Relaxed surfaces of YIr2 (Fd-3m)

Miller indices refer to the conventional cell with roughly a = 7.5 Å. A slab's termination, or an adsorbate's site, needn't be the most stable one. Unless it was free, the lattice is the bulk crystal's, which may come from another functional.

A (111) slab with H2O added as an adsorbate (H2Ir32OY16), relaxed in r2SCAN with the first 26 atoms held:
51
Lattice="5.3308 9.2332 0 -5.3308 9.2332 0 0 0 24.0052" pbc="T T F"
Ir -1.333 11.483 6.522
Ir 3.998 11.483 6.522
Y 1.333 3.619 6.989
Y 1.333 12.852 6.989
Y -1.333 8.598 7.117
Y 3.998 8.598 7.117
Ir -1.333 3.877 8.541
Ir -1.333 13.11 8.541
Ir -2.686 6.179 8.563
Ir 0.021 6.179 8.563
Ir 2.645 6.179 8.563
Ir -3.998 8.447 8.635
Ir 1.333 8.447 8.635
Ir 0.021 15.412 8.563
Ir -0.006 1.535 8.684
Ir -2.66 10.769 8.684
Ir -0.006 10.769 8.684
Ir 2.671 10.769 8.684
Y 1.333 3.841 10.216
Y 1.333 13.074 10.216
Y -1.333 8.473 10.296
Y 3.998 8.473 10.296
Ir -1.333 5.45 10.695
Ir -1.333 14.683 10.695
Ir -3.998 9.939 10.81
Ir 1.333 9.939 10.81
Y 1.332 6.918 11.208
Y 1.335 16.149 11.229
Y -1.333 2.314 11.294
Y -1.33 11.546 11.293
Ir 0.012 4.619 12.811
Ir 2.656 4.623 12.812
Ir 0.011 13.841 12.807
Ir 2.659 13.844 12.814
Ir -1.339 6.93 12.885
Ir -2.628 9.216 12.922
Ir -0.02 9.204 12.941
Ir 2.695 9.205 12.933
Ir 5.301 9.216 12.935
Ir -1.322 16.165 12.88
Ir -3.996 11.502 12.993
Ir 1.338 11.494 12.985
Y 1.335 6.786 14.384
Y 1.32 16.025 14.45
Y -1.329 2.568 14.529
Y -1.323 11.818 14.524
Ir 1.344 3.883 14.993
Ir 1.337 13.118 14.984
H -4.255 9.247 15.332
O -4.091 8.595 16.065
H -3.272 8.902 16.474

A (111) slab with NH3 added as an adsorbate (H3Ir32NY16), relaxed in r2SCAN with the first 26 atoms held:
52
Lattice="5.3308 9.2332 0 -5.3308 9.2332 0 0 0 24.0052" pbc="T T F"
Ir -1.333 11.483 6.522
Ir 3.998 11.483 6.522
Y 1.333 3.619 6.989
Y 1.333 12.852 6.989
Y -1.333 8.598 7.117
Y 3.998 8.598 7.117
Ir -1.333 3.877 8.541
Ir -1.333 13.11 8.541
Ir -2.686 6.179 8.563
Ir 0.021 6.179 8.563
Ir 2.645 6.179 8.563
Ir -3.998 8.447 8.635
Ir 1.333 8.447 8.635
Ir 0.021 15.412 8.563
Ir -0.006 1.535 8.684
Ir -2.66 10.769 8.684
Ir -0.006 10.769 8.684
Ir 2.671 10.769 8.684
Y 1.333 3.841 10.216
Y 1.333 13.074 10.216
Y -1.333 8.473 10.296
Y 3.998 8.473 10.296
Ir -1.333 5.45 10.695
Ir -1.333 14.683 10.695
Ir -3.998 9.939 10.81
Ir 1.333 9.939 10.81
Y 1.333 6.919 11.208
Y 1.333 16.148 11.22
Y -1.335 2.313 11.296
Y -1.33 11.547 11.296
Ir 0.01 4.617 12.811
Ir 2.656 4.617 12.811
Ir 0.009 13.847 12.813
Ir 2.656 13.847 12.813
Ir -1.333 6.932 12.88
Ir 3.999 6.932 12.88
Ir -2.635 9.212 12.931
Ir -0.025 9.209 12.938
Ir 2.69 9.209 12.938
Ir 5.301 9.212 12.931
Ir -3.998 11.5 12.985
Ir 1.333 11.497 12.992
Y 1.333 6.776 14.381
Y 1.333 16.067 14.428
Y -1.33 2.574 14.528
Y -1.335 11.807 14.528
Ir 1.333 3.873 14.993
Ir 1.333 13.115 14.98
H -3.998 9.194 15.92
N -3.998 8.313 16.442
H -3.18 8.326 17.042
H 0.514 17.559 17.042

A (111) slab with NH3 added as an adsorbate (H3Ir32NY16), relaxed in r2SCAN with the first 26 atoms held:
52
Lattice="5.3308 9.2332 0 -5.3308 9.2332 0 0 0 24.0052" pbc="T T F"
Ir -1.333 11.483 6.522
Ir 3.998 11.483 6.522
Y 1.333 3.619 6.989
Y 1.333 12.852 6.989
Y -1.333 8.598 7.117
Y 3.998 8.598 7.117
Ir -1.333 3.877 8.541
Ir -1.333 13.11 8.541
Ir -2.686 6.179 8.563
Ir 0.021 6.179 8.563
Ir 2.645 6.179 8.563
Ir -3.998 8.447 8.635
Ir 1.333 8.447 8.635
Ir 0.021 15.412 8.563
Ir -0.006 1.535 8.684
Ir -2.66 10.769 8.684
Ir -0.006 10.769 8.684
Ir 2.671 10.769 8.684
Y 1.333 3.841 10.216
Y 1.333 13.074 10.216
Y -1.333 8.473 10.296
Y 3.998 8.473 10.296
Ir -1.333 5.45 10.695
Ir -1.333 14.683 10.695
Ir -3.998 9.939 10.81
Ir 1.333 9.939 10.81
Y 1.333 6.917 11.206
Y 1.333 16.152 11.212
Y -1.332 2.311 11.287
Y -1.333 11.545 11.287
Ir 0.007 4.611 12.829
Ir 2.658 4.61 12.828
Ir 0.002 13.848 12.815
Ir 2.663 13.848 12.814
Ir -1.332 6.938 12.871
Ir 3.998 6.938 12.871
Ir -2.645 9.212 12.947
Ir -0.02 9.208 12.939
Ir 2.686 9.208 12.939
Ir 5.31 9.212 12.947
Ir -3.998 11.52 12.965
Ir 1.333 11.507 12.958
Y 1.333 6.751 14.371
Y 1.333 15.991 14.4
Y -1.339 2.554 14.498
Y -1.325 11.783 14.496
Ir 1.331 13.136 14.981
Ir 1.334 3.906 15.074
N 1.343 3.86 17.237
H 1.313 2.906 17.584
H 2.184 4.295 17.602
H 0.539 4.352 17.612

A (311) slab with H added as an adsorbate (HIr64Y32), relaxed in RPBE with the first 50 atoms held:
97
Lattice="10.7793 0 0 0 17.8754 0 0 0 24.4926" pbc="T T F"
Ir 4.042 3.638 6.73
Ir 9.432 3.638 6.73
Y 1.347 7.833 7.292
Y 6.737 7.833 7.292
Y 4.042 16.813 7.258
Y 9.432 16.813 7.258
Ir 4.042 6.018 7.545
Ir 9.432 6.018 7.545
Ir 1.347 14.854 7.585
Ir 6.737 14.854 7.585
Ir 2.715 1.594 7.707
Ir 5.37 1.594 7.707
Ir 8.104 1.594 7.707
Ir 10.759 1.594 7.707
Y 1.347 4.346 7.742
Y 6.737 4.346 7.742
Ir 0.063 10.628 7.747
Ir 2.631 10.628 7.747
Ir 5.453 10.628 7.747
Ir 8.021 10.628 7.747
Y 4.042 13.334 7.813
Y 9.432 13.334 7.813
Ir 4.042 8.553 8.545
Ir 9.432 8.553 8.545
Ir 1.347 17.34 8.514
Ir 6.737 17.34 8.514
Y 4.042 3.672 9.578
Y 9.432 3.672 9.578
Y 1.347 12.607 9.604
Y 6.737 12.607 9.604
Ir 2.708 6.501 9.779
Ir 5.377 6.501 9.779
Ir 8.097 6.501 9.779
Ir 10.766 6.501 9.779
Ir 0.007 15.446 9.828
Ir 2.688 15.446 9.828
Ir 5.397 15.446 9.828
Ir 8.077 15.446 9.828
Ir 1.347 2.001 9.916
Ir 6.737 2.001 9.916
Ir 4.042 10.947 9.967
Ir 9.432 10.947 9.967
Y 4.042 0.434 10.165
Y 9.432 0.434 10.165
Y 1.347 9.387 10.186
Y 6.737 9.387 10.186
Ir 1.347 4.466 10.935
Ir 6.737 4.466 10.935
Ir 4.042 13.409 11.058
Ir 9.432 13.409 11.058
Y 4.042 8.485 11.804
Y 9.432 8.485 11.803
Y 1.349 17.448 11.835
Y 6.733 17.447 11.82
Ir 1.351 6.931 12.024
Ir 6.737 6.932 12.025
Ir 10.75 2.424 12.119
Ir 4.042 15.874 12.077
Ir 9.433 15.878 12.071
Ir 2.667 2.432 12.194
Ir 5.37 2.406 12.156
Ir 0.013 11.376 12.214
Ir 2.685 11.373 12.216
Ir 5.402 11.378 12.214
Ir 8.075 11.372 12.217
Ir 8.037 2.498 12.294
Y 4.032 5.26 12.396
Y 9.446 5.261 12.392
Y 1.346 14.205 12.417
Y 6.736 14.206 12.414
Ir 9.433 0.501 13.413
Ir 1.35 9.322 13.447
Ir 6.733 9.319 13.436
Ir 4.013 0.542 13.495
Y 1.349 4.546 14.249
Y 6.743 4.539 14.183
Ir 2.759 7.248 14.247
Ir 5.326 7.244 14.247
Ir 8.15 7.253 14.244
Ir 10.713 7.255 14.244
Y 4.039 13.543 14.255
Y 9.427 13.534 14.252
Ir 0.025 16.272 14.281
Ir 2.669 16.282 14.283
Ir 5.408 16.296 14.282
Ir 8.054 16.279 14.272
Ir 4.067 3.034 14.406
Ir 1.341 11.857 14.446
Ir 6.733 11.859 14.447
Ir 9.615 2.968 14.45
Y 6.737 1.063 14.73
Y 4.051 10.047 14.697
Y 9.422 10.048 14.699
Y 1.229 1.091 14.764
Ir 1.345 14.229 15.276
Ir 6.729 14.237 15.262
H 10.746 3.109 15.752

A (311) slab with H added as an adsorbate (HIr64Y32), relaxed in RPBE with the first 50 atoms held:
97
Lattice="10.7793 0 0 0 17.8754 0 0 0 24.4926" pbc="T T F"
Ir 4.042 3.638 6.73
Ir 9.432 3.638 6.73
Y 1.347 7.833 7.292
Y 6.737 7.833 7.292
Y 4.042 16.813 7.258
Y 9.432 16.813 7.258
Ir 4.042 6.018 7.545
Ir 9.432 6.018 7.545
Ir 1.347 14.854 7.585
Ir 6.737 14.854 7.585
Ir 2.715 1.594 7.707
Ir 5.37 1.594 7.707
Ir 8.104 1.594 7.707
Ir 10.759 1.594 7.707
Y 1.347 4.346 7.742
Y 6.737 4.346 7.742
Ir 0.063 10.628 7.747
Ir 2.631 10.628 7.747
Ir 5.453 10.628 7.747
Ir 8.021 10.628 7.747
Y 4.042 13.334 7.813
Y 9.432 13.334 7.813
Ir 4.042 8.553 8.545
Ir 9.432 8.553 8.545
Ir 1.347 17.34 8.514
Ir 6.737 17.34 8.514
Y 4.042 3.672 9.578
Y 9.432 3.672 9.578
Y 1.347 12.607 9.604
Y 6.737 12.607 9.604
Ir 2.708 6.501 9.779
Ir 5.377 6.501 9.779
Ir 8.097 6.501 9.779
Ir 10.766 6.501 9.779
Ir 0.007 15.446 9.828
Ir 2.688 15.446 9.828
Ir 5.397 15.446 9.828
Ir 8.077 15.446 9.828
Ir 1.347 2.001 9.916
Ir 6.737 2.001 9.916
Ir 4.042 10.947 9.967
Ir 9.432 10.947 9.967
Y 4.042 0.434 10.165
Y 9.432 0.434 10.165
Y 1.347 9.387 10.186
Y 6.737 9.387 10.186
Ir 1.347 4.466 10.935
Ir 6.737 4.466 10.935
Ir 4.042 13.409 11.058
Ir 9.432 13.409 11.058
Y 4.042 8.486 11.8
Y 9.432 8.478 11.805
Y 1.343 17.442 11.823
Y 6.742 17.442 11.823
Ir 1.347 6.922 12.028
Ir 6.738 6.922 12.028
Ir 4.042 15.876 12.072
Ir 9.432 15.875 12.077
Ir 0.003 2.427 12.176
Ir 2.693 2.445 12.174
Ir 5.392 2.445 12.174
Ir 8.082 2.427 12.176
Ir 0.007 11.371 12.216
Ir 2.686 11.373 12.218
Ir 5.399 11.373 12.218
Ir 8.077 11.371 12.216
Y 4.042 5.26 12.382
Y 9.432 5.252 12.415
Y 1.347 14.203 12.416
Y 6.737 14.203 12.416
Ir 4.042 0.509 13.415
Ir 1.334 9.321 13.433
Ir 6.751 9.321 13.433
Ir 9.432 0.541 13.486
Y 1.388 4.526 14.219
Y 6.697 4.526 14.219
Ir 8.145 7.238 14.249
Ir 10.719 7.238 14.249
Ir 2.761 7.267 14.241
Ir 5.323 7.267 14.241
Y 4.042 13.531 14.251
Y 9.432 13.538 14.254
Ir 0.022 16.289 14.282
Ir 2.672 16.276 14.283
Ir 5.412 16.276 14.283
Ir 8.062 16.289 14.282
Ir 9.432 3.024 14.411
Ir 1.35 11.861 14.443
Ir 6.735 11.861 14.443
Ir 4.042 2.971 14.465
Y 1.407 1.061 14.739
Y 6.677 1.061 14.739
Y 4.042 10.049 14.698
Y 9.432 10.04 14.699
Ir 1.342 14.236 15.266
Ir 6.742 14.236 15.266
H 4.042 3.68 15.948

A (311) slab with H added as an adsorbate (HIr64Y32), relaxed in RPBE with the first 50 atoms held:
97
Lattice="10.7793 0 0 0 17.8754 0 0 0 24.4926" pbc="T T F"
Ir 4.042 3.638 6.73
Ir 9.432 3.638 6.73
Y 1.347 7.833 7.292
Y 6.737 7.833 7.292
Y 4.042 16.813 7.258
Y 9.432 16.813 7.258
Ir 4.042 6.018 7.545
Ir 9.432 6.018 7.545
Ir 1.347 14.854 7.585
Ir 6.737 14.854 7.585
Ir 2.715 1.594 7.707
Ir 5.37 1.594 7.707
Ir 8.104 1.594 7.707
Ir 10.759 1.594 7.707
Y 1.347 4.346 7.742
Y 6.737 4.346 7.742
Ir 0.063 10.628 7.747
Ir 2.631 10.628 7.747
Ir 5.453 10.628 7.747
Ir 8.021 10.628 7.747
Y 4.042 13.334 7.813
Y 9.432 13.334 7.813
Ir 4.042 8.553 8.545
Ir 9.432 8.553 8.545
Ir 1.347 17.34 8.514
Ir 6.737 17.34 8.514
Y 4.042 3.672 9.578
Y 9.432 3.672 9.578
Y 1.347 12.607 9.604
Y 6.737 12.607 9.604
Ir 2.708 6.501 9.779
Ir 5.377 6.501 9.779
Ir 8.097 6.501 9.779
Ir 10.766 6.501 9.779
Ir 0.007 15.446 9.828
Ir 2.688 15.446 9.828
Ir 5.397 15.446 9.828
Ir 8.077 15.446 9.828
Ir 1.347 2.001 9.916
Ir 6.737 2.001 9.916
Ir 4.042 10.947 9.967
Ir 9.432 10.947 9.967
Y 4.042 0.434 10.165
Y 9.432 0.434 10.165
Y 1.347 9.387 10.186
Y 6.737 9.387 10.186
Ir 1.347 4.466 10.935
Ir 6.737 4.466 10.935
Ir 4.042 13.409 11.058
Ir 9.432 13.409 11.058
Y 4.045 8.487 11.804
Y 9.429 8.487 11.804
Y 1.347 17.433 11.828
Y 6.737 17.446 11.826
Ir 1.347 6.922 12.023
Ir 6.737 6.928 12.027
Ir 4.043 15.875 12.076
Ir 9.431 15.875 12.076
Ir 2.699 2.425 12.167
Ir 5.383 2.44 12.161
Ir 8.091 2.44 12.161
Ir 10.775 2.425 12.167
Ir 0.01 11.364 12.229
Ir 2.685 11.364 12.229
Ir 5.403 11.375 12.212
Ir 8.071 11.375 12.212
Y 4.046 5.268 12.39
Y 9.428 5.268 12.39
Y 1.347 14.189 12.422
Y 6.737 14.207 12.415
Ir 1.347 9.31 13.428
Ir 6.737 9.322 13.446
Ir 4.057 0.543 13.475
Ir 9.417 0.543 13.475
Y 1.347 4.53 14.172
Y 6.737 4.543 14.19
Ir 2.759 7.241 14.241
Ir 10.715 7.241 14.241
Ir 5.328 7.251 14.249
Ir 8.146 7.251 14.249
Y 4.037 13.525 14.244
Y 9.438 13.525 14.244
Ir 0.017 16.287 14.282
Ir 2.678 16.287 14.282
Ir 5.405 16.28 14.284
Ir 8.069 16.28 14.284
Ir 4.051 3.024 14.408
Ir 9.423 3.024 14.408
Ir 6.737 11.861 14.443
Ir 1.347 11.813 14.488
Y 1.347 1.054 14.73
Y 6.737 1.06 14.742
Y 4.034 10.039 14.703
Y 9.441 10.039 14.703
Ir 6.737 14.24 15.262
Ir 1.347 14.279 15.27
H 1.347 12.594 16.078

A (311) slab with CH3 added as an adsorbate (CH3Ir64Y32), relaxed in RPBE with the first 50 atoms held:
100
Lattice="10.7793 0 0 0 17.8754 0 0 0 24.4926" pbc="T T F"
Ir 4.042 3.638 6.73
Ir 9.432 3.638 6.73
Y 1.347 7.833 7.292
Y 6.737 7.833 7.292
Y 4.042 16.813 7.258
Y 9.432 16.813 7.258
Ir 4.042 6.018 7.545
Ir 9.432 6.018 7.545
Ir 1.347 14.854 7.585
Ir 6.737 14.854 7.585
Ir 2.715 1.594 7.707
Ir 5.37 1.594 7.707
Ir 8.104 1.594 7.707
Ir 10.759 1.594 7.707
Y 1.347 4.346 7.742
Y 6.737 4.346 7.742
Ir 0.063 10.628 7.747
Ir 2.631 10.628 7.747
Ir 5.453 10.628 7.747
Ir 8.021 10.628 7.747
Y 4.042 13.334 7.813
Y 9.432 13.334 7.813
Ir 4.042 8.553 8.545
Ir 9.432 8.553 8.545
Ir 1.347 17.34 8.514
Ir 6.737 17.34 8.514
Y 4.042 3.672 9.578
Y 9.432 3.672 9.578
Y 1.347 12.607 9.604
Y 6.737 12.607 9.604
Ir 2.708 6.501 9.779
Ir 5.377 6.501 9.779
Ir 8.097 6.501 9.779
Ir 10.766 6.501 9.779
Ir 0.007 15.446 9.828
Ir 2.688 15.446 9.828
Ir 5.397 15.446 9.828
Ir 8.077 15.446 9.828
Ir 1.347 2.001 9.916
Ir 6.737 2.001 9.916
Ir 4.042 10.947 9.967
Ir 9.432 10.947 9.967
Y 4.042 0.434 10.165
Y 9.432 0.434 10.165
Y 1.347 9.387 10.186
Y 6.737 9.387 10.186
Ir 1.347 4.466 10.935
Ir 6.737 4.466 10.935
Ir 4.042 13.409 11.058
Ir 9.432 13.409 11.058
Y 4.042 8.485 11.804
Y 9.432 8.483 11.801
Y 1.347 17.448 11.831
Y 6.732 17.443 11.814
Ir 1.35 6.93 12.025
Ir 6.738 6.93 12.024
Ir 10.759 2.438 12.138
Ir 4.042 15.874 12.077
Ir 9.432 15.881 12.07
Ir 2.672 2.431 12.192
Ir 5.375 2.408 12.153
Ir 0.012 11.375 12.216
Ir 2.685 11.373 12.216
Ir 5.401 11.378 12.214
Ir 8.075 11.37 12.217
Ir 8.051 2.49 12.282
Y 4.032 5.261 12.394
Y 9.446 5.257 12.392
Y 1.345 14.206 12.417
Y 6.736 14.204 12.414
Ir 9.426 0.499 13.407
Ir 1.354 9.319 13.446
Ir 6.728 9.317 13.436
Ir 4.017 0.538 13.486
Y 1.346 4.537 14.233
Y 6.743 4.534 14.167
Ir 2.758 7.242 14.248
Ir 5.326 7.238 14.247
Ir 8.15 7.252 14.243
Ir 10.711 7.255 14.241
Y 9.428 13.533 14.25
Y 4.039 13.539 14.254
Ir 0.022 16.274 14.285
Ir 2.667 16.282 14.281
Ir 5.408 16.291 14.282
Ir 8.054 16.276 14.273
Ir 4.08 3.032 14.402
Ir 1.341 11.856 14.446
Ir 6.733 11.857 14.447
Ir 9.637 2.948 14.479
Y 6.725 1.056 14.717
Y 4.047 10.045 14.698
Y 9.422 10.048 14.696
Y 1.244 1.077 14.759
Ir 1.349 14.228 15.273
Ir 6.729 14.234 15.263
C 10.687 3.185 16.373
H 0.599 4.03 16.609
H 0.425 2.303 16.836
H 9.851 3.363 17.072

A (311) slab with CH3 added as an adsorbate (CH3Ir64Y32), relaxed in RPBE with the first 50 atoms held:
100
Lattice="10.7793 0 0 0 17.8754 0 0 0 24.4926" pbc="T T F"
Ir 4.042 3.638 6.73
Ir 9.432 3.638 6.73
Y 1.347 7.833 7.292
Y 6.737 7.833 7.292
Y 4.042 16.813 7.258
Y 9.432 16.813 7.258
Ir 4.042 6.018 7.545
Ir 9.432 6.018 7.545
Ir 1.347 14.854 7.585
Ir 6.737 14.854 7.585
Ir 2.715 1.594 7.707
Ir 5.37 1.594 7.707
Ir 8.104 1.594 7.707
Ir 10.759 1.594 7.707
Y 1.347 4.346 7.742
Y 6.737 4.346 7.742
Ir 0.063 10.628 7.747
Ir 2.631 10.628 7.747
Ir 5.453 10.628 7.747
Ir 8.021 10.628 7.747
Y 4.042 13.334 7.813
Y 9.432 13.334 7.813
Ir 4.042 8.553 8.545
Ir 9.432 8.553 8.545
Ir 1.347 17.34 8.514
Ir 6.737 17.34 8.514
Y 4.042 3.672 9.578
Y 9.432 3.672 9.578
Y 1.347 12.607 9.604
Y 6.737 12.607 9.604
Ir 2.708 6.501 9.779
Ir 5.377 6.501 9.779
Ir 8.097 6.501 9.779
Ir 10.766 6.501 9.779
Ir 0.007 15.446 9.828
Ir 2.688 15.446 9.828
Ir 5.397 15.446 9.828
Ir 8.077 15.446 9.828
Ir 1.347 2.001 9.916
Ir 6.737 2.001 9.916
Ir 4.042 10.947 9.967
Ir 9.432 10.947 9.967
Y 4.042 0.434 10.165
Y 9.432 0.434 10.165
Y 1.347 9.387 10.186
Y 6.737 9.387 10.186
Ir 1.347 4.466 10.935
Ir 6.737 4.466 10.935
Ir 4.042 13.409 11.058
Ir 9.432 13.409 11.058
Y 4.042 8.482 11.801
Y 9.432 8.484 11.805
Y 1.348 17.441 11.817
Y 6.736 17.441 11.817
Ir 1.348 6.925 12.026
Ir 6.736 6.925 12.026
Ir 4.042 15.881 12.073
Ir 9.432 15.874 12.075
Ir 0.004 2.424 12.171
Ir 8.081 2.424 12.171
Ir 2.692 2.456 12.199
Ir 5.393 2.456 12.199
Ir 0.009 11.373 12.216
Ir 2.685 11.371 12.218
Ir 5.399 11.371 12.218
Ir 8.076 11.373 12.216
Y 4.042 5.251 12.391
Y 9.432 5.261 12.395
Y 1.348 14.203 12.415
Y 6.736 14.203 12.415
Ir 4.042 0.519 13.442
Ir 1.333 9.319 13.437
Ir 6.752 9.319 13.437
Ir 9.432 0.534 13.469
Y 1.357 4.527 14.183
Y 6.728 4.527 14.183
Ir 8.146 7.235 14.247
Ir 10.717 7.235 14.247
Ir 2.762 7.26 14.239
Ir 5.322 7.26 14.239
Y 4.042 13.534 14.25
Y 9.432 13.532 14.252
Ir 0.023 16.283 14.279
Ir 2.672 16.281 14.282
Ir 5.413 16.281 14.282
Ir 8.062 16.283 14.279
Ir 9.432 3.028 14.404
Ir 1.35 11.86 14.445
Ir 6.735 11.86 14.445
Ir 4.042 2.946 14.517
Y 1.353 1.051 14.724
Y 6.731 1.051 14.724
Y 4.042 10.049 14.695
Y 9.432 10.042 14.701
Ir 1.345 14.236 15.266
Ir 6.74 14.236 15.266
C 4.042 3.443 16.592
H 3.17 4.035 16.921
H 4.914 4.035 16.921
H 4.042 2.515 17.195

A (100) slab with H added as an adsorbate (HIr48Y24), relaxed in RPBE with the first 40 atoms held:
73
Lattice="10.7793 0 0 0 10.7793 0 0 0 26.7332" pbc="T T F"
Ir 1.398 6.727 6.595
Ir 3.992 6.727 6.595
Ir 6.787 6.727 6.595
Ir 9.382 6.727 6.595
Y 2.695 4.148 7.31
Y 8.084 4.148 7.31
Y 2.695 9.321 7.299
Y 8.084 9.321 7.299
Ir 0 5.347 8.34
Ir 5.39 5.347 8.34
Ir 0 8.126 8.319
Ir 5.39 8.126 8.319
Ir 0 0.096 8.399
Ir 5.39 0.096 8.399
Ir 0 2.601 8.42
Ir 5.39 2.601 8.42
Y 2.695 1.347 9.337
Y 8.084 1.347 9.337
Y 2.695 6.738 9.275
Y 8.084 6.738 9.275
Ir 1.386 4.03 10.174
Ir 4.004 4.03 10.174
Ir 6.775 4.03 10.174
Ir 9.394 4.03 10.174
Ir 1.38 9.448 10.153
Ir 4.01 9.448 10.153
Ir 6.77 9.448 10.153
Ir 9.399 9.448 10.153
Y 0 6.733 11.149
Y 5.39 6.733 11.149
Y 0 1.352 11.197
Y 5.39 1.352 11.197
Ir 2.695 0 12.117
Ir 8.084 0 12.117
Ir 2.695 2.686 12.137
Ir 8.084 2.686 12.137
Ir 2.695 5.39 12.117
Ir 8.084 5.39 12.117
Ir 2.695 8.093 12.096
Ir 8.084 8.093 12.096
Y 5.387 9.427 13.039
Y 10.775 9.427 13.005
Y 5.386 4.045 13.084
Y 10.777 4.059 13.081
Ir 4.008 6.75 14.049
Ir 1.362 1.327 14.074
Ir 3.995 1.332 14.094
Ir 6.761 1.339 14.082
Ir 9.39 1.291 14.117
Ir 1.387 6.765 14.063
Ir 6.776 6.757 14.06
Ir 9.395 6.769 14.064
Y 8.073 4.059 14.949
Y 2.689 9.446 14.892
Y 8.08 9.444 14.897
Y 2.697 4.051 14.954
Ir 10.761 2.767 15.843
Ir 5.378 8.181 15.816
Ir 10.751 8.217 15.787
Ir 5.387 10.689 15.838
Ir 5.373 2.647 15.926
Ir 5.4 5.43 15.889
Ir 0.013 5.481 15.906
Ir 0.056 10.746 15.957
Y 2.561 1.463 16.938
Y 8.11 1.478 16.929
Y 2.763 6.637 16.92
Y 8.07 6.645 16.921
H 0.426 10.525 17.544
Ir 1.387 4.082 17.647
Ir 3.98 4.064 17.636
Ir 6.782 4.05 17.641
Ir 9.374 4.091 17.639

A (100) slab with H added as an adsorbate (HIr48Y24), relaxed in RPBE with the first 40 atoms held:
73
Lattice="10.7793 0 0 0 10.7793 0 0 0 26.7332" pbc="T T F"
Ir 1.398 6.727 6.595
Ir 3.992 6.727 6.595
Ir 6.787 6.727 6.595
Ir 9.382 6.727 6.595
Y 2.695 4.148 7.31
Y 8.084 4.148 7.31
Y 2.695 9.321 7.299
Y 8.084 9.321 7.299
Ir 0 5.347 8.34
Ir 5.39 5.347 8.34
Ir 0 8.126 8.319
Ir 5.39 8.126 8.319
Ir 0 0.096 8.399
Ir 5.39 0.096 8.399
Ir 0 2.601 8.42
Ir 5.39 2.601 8.42
Y 2.695 1.347 9.337
Y 8.084 1.347 9.337
Y 2.695 6.738 9.275
Y 8.084 6.738 9.275
Ir 1.386 4.03 10.174
Ir 4.004 4.03 10.174
Ir 6.775 4.03 10.174
Ir 9.394 4.03 10.174
Ir 1.38 9.448 10.153
Ir 4.01 9.448 10.153
Ir 6.77 9.448 10.153
Ir 9.399 9.448 10.153
Y 0 6.733 11.149
Y 5.39 6.733 11.149
Y 0 1.352 11.197
Y 5.39 1.352 11.197
Ir 2.695 0 12.117
Ir 8.084 0 12.117
Ir 2.695 2.686 12.137
Ir 8.084 2.686 12.137
Ir 2.695 5.39 12.117
Ir 8.084 5.39 12.117
Ir 2.695 8.093 12.096
Ir 8.084 8.093 12.096
Y 0 9.426 13.044
Y 5.39 9.426 13.034
Y 0 4.047 13.082
Y 5.389 4.047 13.081
Ir 1.378 1.329 14.086
Ir 4.009 1.328 14.08
Ir 6.77 1.328 14.08
Ir 9.4 1.329 14.087
Ir 1.384 6.749 14.066
Ir 6.774 6.75 14.058
Ir 9.395 6.749 14.066
Ir 4.005 6.751 14.059
Y 2.699 4.041 14.949
Y 8.08 4.041 14.949
Y 2.697 9.431 14.89
Y 8.082 9.431 14.89
Ir 5.39 8.178 15.816
Ir 5.389 10.686 15.838
Ir -0.001 2.675 15.898
Ir 5.389 2.655 15.914
Ir 0 5.411 15.88
Ir 5.389 5.431 15.893
Ir 0 8.145 15.851
Ir 0.001 10.715 15.871
Y 2.695 1.465 16.926
Y 8.082 1.465 16.926
Y 2.698 6.624 16.916
Y 8.08 6.624 16.915
H 0.004 9.421 17.133
Ir 1.395 4.053 17.645
Ir 3.989 4.051 17.64
Ir 6.787 4.052 17.641
Ir 9.38 4.052 17.644

A (100) slab with CH3 added as an adsorbate (CH3Ir48Y24), relaxed in RPBE with the first 40 atoms held:
76
Lattice="10.7793 0 0 0 10.7793 0 0 0 26.7332" pbc="T T F"
Ir 1.398 6.727 6.595
Ir 3.992 6.727 6.595
Ir 6.787 6.727 6.595
Ir 9.382 6.727 6.595
Y 2.695 4.148 7.31
Y 8.084 4.148 7.31
Y 2.695 9.321 7.299
Y 8.084 9.321 7.299
Ir 0 5.347 8.34
Ir 5.39 5.347 8.34
Ir 0 8.126 8.319
Ir 5.39 8.126 8.319
Ir 0 0.096 8.399
Ir 5.39 0.096 8.399
Ir 0 2.601 8.42
Ir 5.39 2.601 8.42
Y 2.695 1.347 9.337
Y 8.084 1.347 9.337
Y 2.695 6.738 9.275
Y 8.084 6.738 9.275
Ir 1.386 4.03 10.174
Ir 4.004 4.03 10.174
Ir 6.775 4.03 10.174
Ir 9.394 4.03 10.174
Ir 1.38 9.448 10.153
Ir 4.01 9.448 10.153
Ir 6.77 9.448 10.153
Ir 9.399 9.448 10.153
Y 0 6.733 11.149
Y 5.39 6.733 11.149
Y 0 1.352 11.197
Y 5.39 1.352 11.197
Ir 2.695 0 12.117
Ir 8.084 0 12.117
Ir 2.695 2.686 12.137
Ir 8.084 2.686 12.137
Ir 2.695 5.39 12.117
Ir 8.084 5.39 12.117
Ir 2.695 8.093 12.096
Ir 8.084 8.093 12.096
Y -0.001 9.426 13.04
Y 5.392 9.427 13.035
Y 0.032 4.047 13.092
Y 5.392 4.047 13.068
Ir 4.024 6.746 14.039
Ir 9.419 6.751 14.042
Ir 4.033 1.334 14.057
Ir 6.779 1.315 14.076
Ir 9.426 1.331 14.061
Ir 1.377 1.362 14.103
Ir 1.382 6.718 14.082
Ir 6.785 6.766 14.056
Y 8.11 4.041 14.882
Y 2.693 9.433 14.891
Y 8.087 9.433 14.901
Y 2.733 4.04 14.957
Ir 0.005 8.175 15.825
Ir 5.382 8.179 15.814
Ir 0.004 10.688 15.846
Ir 5.379 10.685 15.836
Ir 5.424 2.648 15.9
Ir 5.422 5.439 15.879
Ir 10.754 2.661 15.982
Ir 10.758 5.425 15.96
Y 2.803 1.451 16.927
Y 8.168 1.476 16.921
Y 2.8 6.64 16.914
Y 8.174 6.613 16.91
Ir 6.948 4.051 17.545
Ir 1.601 4.05 17.56
Ir 4.175 4.055 17.678
Ir 9.501 4.053 17.87
C 9.772 4.072 19.934
H 0.064 4.101 20.183
H 9.326 3.169 20.382
H 9.279 4.952 20.377
